Relaxed crystal structures

CoTa2O7 (C2/m), relaxed in r2SCAN+U+rVV10:
{"group": "C2/m", "cell": {"a": 5.591, "b": 16.278, "c": 5.505, "beta": 90.67}, "sites": [["Co", "4g", 0, 0.2478, 0], ["Ta", "8j", 0.2465, 0.3872, 0.2655], ["O", "4g", 0, 0.137, 0], ["O", "4g", 0, 0.3643, 0], ["O", "4h", 0, 0.113, 0.5], ["O", "4h", 0, 0.3917, 0.5], ["O", "4i", 0.245, 0, 0.824], ["O", "8j", 0.2466, 0.2607, 0.2246]]}

CoTa2O7 (C2/c), relaxed in r2SCAN+U+rVV10:
{"group": "C2/c", "cell": {"a": 17.072, "b": 4.864, "c": 5.429, "beta": 88.31}, "sites": [["Co", "4c", 0.25, 0.25, 0], ["Ta", "8f", 0.3991, 0.2427, 0.6833], ["O", "8f", 0.2863, 0.5957, 0.2272], ["O", "8f", 0.3507, 0.0693, 0.0105], ["O", "8f", 0.4206, 0.559, 0.8994], ["O", "4e", 0, 0.4072, 0.25]]}

CoTa2O7 (P21/m), relaxed in r2SCAN+U+rVV10:
{"group": "P2_1/m", "cell": {"a": 4.642, "b": 5.644, "c": 8.776, "beta": 104.05}, "sites": [["Co", "2a", 0, 0, 0], ["Ta", "2e", 0.149, 0.25, 0.3186], ["Ta", "2e", 0.3767, 0.25, 0.7319], ["O", "2e", 0.0869, 0.25, 0.5212], ["O", "2e", 0.2332, 0.25, 0.0828], ["O", "2e", 0.7273, 0.25, 0.9177], ["O", "4f", 0.1323, 0.5005, 0.813], ["O", "4f", 0.4373, 0.0081, 0.3459]]}

CoTa2O7 (P-1), relaxed in r2SCAN+U+rVV10:
{"group": "P-1", "cell": {"a": 34.402, "b": 4.763, "c": 5.584, "alpha": 89.91, "beta": 93.2, "gamma": 89.38}, "sites": [["Co", "2i", 0.0352, 1.0051, 0.1399], ["Co", "2i", 0.0352, 1.0049, 0.64], ["Co", "2i", 0.1057, 1.0196, 0.9164], ["Co", "2i", 0.1052, 1.0232, 0.4209], ["Ta", "2i", 0.1821, 1.0189, 0.1988], ["Ta", "2i", 0.1735, 0.5156, 0.6946], ["Ta", "2i", 0.2772, 0.5306, 0.807], ["Ta", "2i", 0.2811, 0.0194, 0.3114], ["Ta", "2i", 0.3595, 0.5099, 0.4978], ["Ta", "2i", 0.3591, 0.0192, 0.9915], ["Ta", "2i", 0.4599, 0.0082, 0.1582], ["Ta", "2i", 0.4601, 0.4991, 0.6589], ["O", "2i", 0.0127, 0.8042, 0.881], ["O", "2i", 0.0125, 0.8043, 0.381], ["O", "2i", 0.0579, 0.2051, 0.8993], ["O", "2i", 0.0576, 0.2069, 0.3979], ["O", "2i", 0.083, 0.8183, 0.1601], ["O", "2i", 0.0829, 0.8183, 0.6593], ["O", "2i", 0.1262, 0.2138, 0.1797], ["O", "2i", 0.1252, 0.251, 0.6803], ["O", "2i", 0.1518, 0.799, 0.4433], ["O", "2i", 0.1513, 0.7905, 0.9393], ["O", "2i", 0.1909, 0.2966, 0.4386], ["O", "2i", 0.1908, 0.2726, 0.9507], ["O", "2i", 0.2315, 0.8453, 0.2354], ["O", "2i", 0.2259, 0.6732, 0.735], ["O", "2i", 0.2681, 0.2162, 0.5797], ["O", "2i", 0.2682, 0.3237, 0.078], ["O", "2i", 0.3034, 0.6973, 0.4993], ["O", "2i", 0.3032, 0.8372, -0.0077], ["O", "2i", 0.3351, 0.3347, 0.8102], ["O", "2i", 0.3356, 0.1927, 0.3109], ["O", "2i", 0.3712, 0.8186, 0.7239], ["O", "2i", 0.37, 0.7058, 0.2254], ["O", "2i", 0.4098, 0.3501, 0.5764], ["O", "2i", 0.4096, 0.1646, 0.0761], ["O", "2i", 0.4488, 0.6977, 0.9286], ["O", "2i", 0.4487, 0.8106, 0.4283], ["O", "2i", 0.4841, 0.1804, 0.8424], ["O", "2i", 0.4841, 0.3221, 0.3423]]}

CoTa2O7 (Pnma), relaxed in r2SCAN+U+rVV10:
{"group": "Pnma", "cell": {"a": 5.505, "b": 18.293, "c": 4.857}, "sites": [["Co", "4c", 0.9523, 0.25, 0.9515], ["Ta", "8d", 0.8255, 0.0748, 0.0055], ["O", "8d", 0.1525, 0.0302, 0.1784], ["O", "8d", 0.0496, 0.0964, 0.6932], ["O", "8d", 0.8943, 0.1692, 0.1478], ["O", "4c", 0.2488, 0.25, 0.8244]]}

CoTaO4 (P21/c), relaxed in r2SCAN+U+rVV10:
{"group": "P2_1/c", "cell": {"a": 6.108, "b": 4.62, "c": 5.584, "beta": 124.2}, "sites": [["Co", "2a", 0, 0, 0], ["Ta", "2b", 0.5, 0, 0], ["O", "4e", 0.1582, 0.2925, 0.2922], ["O", "4e", 0.647, 0.2949, 0.3111]]}

CoTa2O7 (P1), relaxed in r2SCAN+U+rVV10:
{"group": "P1", "cell": {"a": 7.591, "b": 10.402, "c": 11.157, "alpha": 65.55, "beta": 80.16, "gamma": 79.3}, "sites": [["Co", "1a", 0, 0, 0], ["Co", "1a", 0.0427, 0.9261, 0.7716], ["Co", "1a", 0.354, 0.7168, 0.7418], ["Co", "1a", 0.4698, 0.0025, 0.0022], ["Co", "1a", 0.531, 0.9379, 0.7622], ["Co", "1a", 0.8621, 0.6815, 0.7282], ["Ta", "1a", 0.0082, 0.4744, 0.3711], ["Ta", "1a", 0.063, 0.6285, 0.0017], ["Ta", "1a", 0.0939, 0.0922, 0.409], ["Ta", "1a", 0.1556, 0.2508, 0.0227], ["Ta", "1a", 0.4188, 0.8477, 0.3644], ["Ta", "1a", 0.4509, 0.3516, 0.7482], ["Ta", "1a", 0.5033, 0.4758, 0.3794], ["Ta", "1a", 0.5589, 0.6342, 0.0055], ["Ta", "1a", 0.5957, 0.0986, 0.4012], ["Ta", "1a", 0.6563, 0.2547, 0.0195], ["Ta", "1a", 0.9168, 0.848, 0.3623], ["Ta", "1a", 0.9577, 0.312, 0.7477], ["O", "1a", 0.0102, 0.0992, 0.8073], ["O", "1a", 0.0483, 0.8363, 0.9535], ["O", "1a", 0.0583, 0.7337, 0.7832], ["O", "1a", 0.0594, 0.0186, 0.5884], ["O", "1a", 0.0602, 0.2843, 0.3728], ["O", "1a", 0.0789, 0.5709, 0.1796], ["O", "1a", 0.0933, 0.4441, 0.9889], ["O", "1a", 0.1362, 0.1704, 0.1989], ["O", "1a", 0.1524, 0.8906, 0.38], ["O", "1a", 0.1995, 0.3094, 0.7943], ["O", "1a", 0.2284, 0.0519, 0.0083], ["O", "1a", 0.2516, 0.4681, 0.4036], ["O", "1a", 0.2944, 0.8939, 0.754], ["O", "1a", 0.3308, 0.6337, 0.9327], ["O", "1a", 0.3609, 0.0496, 0.3909], ["O", "1a", 0.377, 0.7853, 0.5786], ["O", "1a", 0.4084, 0.5293, 0.7428], ["O", "1a", 0.4146, 0.2631, 0.9716], ["O", "1a", 0.4506, 0.9116, 0.1847], ["O", "1a", 0.4614, 0.6559, 0.4046], ["O", "1a", 0.4857, 0.1043, 0.8209], ["O", "1a", 0.4876, 0.5775, 0.1835], ["O", "1a", 0.504, 0.8395, 0.9554], ["O", "1a", 0.5091, 0.3722, 0.5756], ["O", "1a", 0.5525, 0.289, 0.3659], ["O", "1a", 0.5772, 0.0311, 0.5853], ["O", "1a", 0.6234, 0.7298, 0.7851], ["O", "1a", 0.6251, 0.1599, 0.196], ["O", "1a", 0.6321, 0.4406, 0.0008], ["O", "1a", 0.6519, 0.8897, 0.385], ["O", "1a", 0.683, 0.0459, 0.9983], ["O", "1a", 0.6972, 0.3034, 0.8062], ["O", "1a", 0.7609, 0.4864, 0.3504], ["O", "1a", 0.8101, 0.6388, 0.0034], ["O", "1a", 0.8134, 0.9389, 0.783], ["O", "1a", 0.8606, 0.057, 0.3792], ["O", "1a", 0.8831, 0.787, 0.5635], ["O", "1a", 0.9105, 0.4999, 0.7565], ["O", "1a", 0.9244, 0.2209, 0.9795], ["O", "1a", 0.9379, 0.9256, 0.176], ["O", "1a", 0.9526, 0.6602, 0.3896], ["O", "1a", 0.9617, 0.3697, 0.5721]]}

CoTa2O7 (C222), relaxed in r2SCAN+U+rVV10:
{"group": "C222", "cell": {"a": 7.812, "b": 7.914, "c": 16.303}, "sites": [["Co", "4i", 0, 0, 0.2525], ["Co", "4k", 0.25, 0.25, 0.2478], ["Ta", "8l", 0.0084, 0.2599, 0.6141], ["Ta", "8l", 0.2438, 0.4879, 0.8852], ["O", "4e", 0.2131, 0, 0], ["O", "4h", 0, 0.2103, 0.5], ["O", "4i", 0, 0, 0.1361], ["O", "4i", 0, 0, 0.3633], ["O", "4j", 0, 0.5, 0.1117], ["O", "4j", 0, 0.5, 0.3922], ["O", "4k", 0.25, 0.25, 0.1357], ["O", "4k", 0.25, 0.25, 0.3661], ["O", "4k", 0.25, 0.25, 0.6247], ["O", "4k", 0.25, 0.25, 0.8771], ["O", "8l", 0.0161, 0.2382, 0.26], ["O", "8l", 0.2351, 0.0128, 0.2406]]}

CoTa2O7 (C2/m), relaxed in HSE06+D3:
{"group": "C2/m", "cell": {"a": 5.563, "b": 16.214, "c": 5.492, "beta": 90.76}, "sites": [["Co", "4g", 0, 0.2476, 0], ["Ta", "8j", 0.2461, 0.3872, 0.2657], ["O", "4g", 0, 0.1377, 0], ["O", "4g", 0, 0.3639, 0], ["O", "4h", 0, 0.1129, 0.5], ["O", "4h", 0, 0.392, 0.5], ["O", "4i", 0.2443, 0, 0.8234], ["O", "8j", 0.2471, 0.2608, 0.2223]]}

CoTa2O7 (P-1), relaxed in HSE06+D3:
{"group": "P-1", "cell": {"a": 16.805, "b": 4.681, "c": 5.637, "alpha": 89.19, "beta": 83.12, "gamma": 81.32}, "sites": [["Co", "1a", 0, 0, 0], ["Co", "1b", 0, 0, 0.5], ["Co", "2i", 0.3431, 0.5798, 0.3485], ["Ta", "1f", 0.5, 0, 0.5], ["Ta", "1e", 0.5, 0.5, 0], ["Ta", "2i", 0.3384, 0.0927, 0.8521], ["Ta", "2i", 0.1819, 0.6676, 0.7102], ["Ta", "2i", 0.1809, 0.1581, 0.226], ["O", "2i", -0.0174, 0.412, -0.051], ["O", "2i", -0.0209, 0.4114, 0.5523], ["O", "2i", 0.0785, 0.9214, 0.7243], ["O", "2i", 0.0765, 0.0312, 0.2221], ["O", "2i", 0.1597, 0.3785, 0.5004], ["O", "2i", 0.1629, 0.4629, -0.0104], ["O", "2i", 0.2308, 0.8353, 0.4], ["O", "2i", 0.2369, 0.9342, 0.894], ["O", "2i", 0.2981, 0.418, 0.6724], ["O", "2i", 0.2996, 0.2671, 0.1547], ["O", "2i", 0.3967, 0.7534, 0.0254], ["O", "2i", 0.3931, 0.8809, 0.5485], ["O", "2i", 0.4588, 0.321, 0.2967], ["O", "2i", 0.4536, 0.2247, 0.8002]]}

CoTa2O7 (P-1), relaxed in r2SCAN+U+rVV10:
{"group": "P-1", "cell": {"a": 24.933, "b": 4.696, "c": 5.516, "alpha": 90.01, "beta": 84.71, "gamma": 90.16}, "sites": [["Co", "1a", 0, 0, 0], ["Co", "1b", 0, 0, 0.5], ["Co", "2i", 0.2267, 0.7407, 0.4054], ["Co", "2i", 0.3254, 0.2414, 0.5666], ["Ta", "2i", 0.1199, 0.7497, 0.7516], ["Ta", "2i", 0.1227, 0.2369, 0.2591], ["Ta", "2i", 0.2279, 0.2633, 0.8867], ["Ta", "2i", 0.3245, 0.7637, 0.0889], ["Ta", "2i", 0.4334, 0.2562, 0.214], ["Ta", "2i", 0.4279, 0.7455, 0.7059], ["O", "2i", 1.0134, 0.4054, 0.9374], ["O", "2i", 0.987, 0.4047, 0.5638], ["O", "2i", 0.0521, 0.9381, 0.7327], ["O", "2i", 0.053, 0.0579, 0.2325], ["O", "2i", 0.105, 0.4323, 0.5462], ["O", "2i", 0.1071, 0.5528, 0.0415], ["O", "2i", 0.1572, 0.9265, 0.4311], ["O", "2i", 0.1559, 0.0606, 0.9265], ["O", "2i", 0.1985, 0.5698, 0.7049], ["O", "2i", 0.1989, 0.4226, 0.2071], ["O", "2i", 0.2534, 0.9249, 0.0998], ["O", "2i", 0.2554, 0.0509, 0.5982], ["O", "2i", 0.2989, 0.4259, 0.872], ["O", "2i", 0.2967, 0.5509, 0.3745], ["O", "2i", 0.3539, 0.0702, 0.2679], ["O", "2i", 0.3532, 0.9265, 0.765], ["O", "2i", 0.395, 0.4285, 0.5404], ["O", "2i", 0.3963, 0.5649, 0.0466], ["O", "2i", 0.4483, 0.9369, 0.4215], ["O", "2i", 0.4463, 0.0572, 0.9278], ["O", "2i", 0.502, 0.415, 0.2483]]}

CoTa2O7 (P-1), relaxed in r2SCAN+U+rVV10:
{"group": "P-1", "cell": {"a": 25.232, "b": 4.728, "c": 5.607, "alpha": 90.3, "beta": 95.88, "gamma": 90.67}, "sites": [["Co", "1a", 0, 0, 0], ["Co", "1b", 0, 0, 0.5], ["Co", "2i", 0.2264, 0.7355, 0.5701], ["Co", "2i", 0.3285, 0.7634, 0.9467], ["Ta", "2i", 0.1226, 0.7569, 0.8486], ["Ta", "2i", 0.1241, 0.2442, 0.3558], ["Ta", "2i", 0.2308, 0.2578, 0.0559], ["Ta", "2i", 0.3243, 0.242, 0.4636], ["Ta", "2i", 0.4329, 0.745, 0.6643], ["Ta", "2i", 0.4297, 0.2511, 0.1563], ["O", "2i", 0.014, 0.4156, 0.9527], ["O", "2i", 0.987, 0.4144, 0.5521], ["O", "2i", 0.056, 0.9374, 0.7844], ["O", "2i", 0.0563, 0.0641, 0.2828], ["O", "2i", 0.1044, 0.468, 0.6062], ["O", "2i", 0.1066, 0.535, 0.1064], ["O", "2i", 0.1585, 0.9633, 0.5774], ["O", "2i", 0.1607, 0.0452, 0.0777], ["O", "2i", 0.1963, 0.5379, 0.857], ["O", "2i", 0.1977, 0.4639, 0.357], ["O", "2i", 0.2588, 0.9882, 0.855], ["O", "2i", 0.2603, 0.0241, 0.3581], ["O", "2i", 0.2962, 0.5104, 0.6652], ["O", "2i", 0.2947, 0.4763, 0.1611], ["O", "2i", 0.3585, 0.9591, 0.6598], ["O", "2i", 0.3571, 0.0382, 0.1599], ["O", "2i", 0.3968, 0.5414, 0.9449], ["O", "2i", 0.3945, 0.4509, 0.4455], ["O", "2i", 0.4496, 0.0378, 0.9057], ["O", "2i", 0.4477, 0.9589, 0.4065], ["O", "2i", 0.501, 0.5827, 0.7466]]}
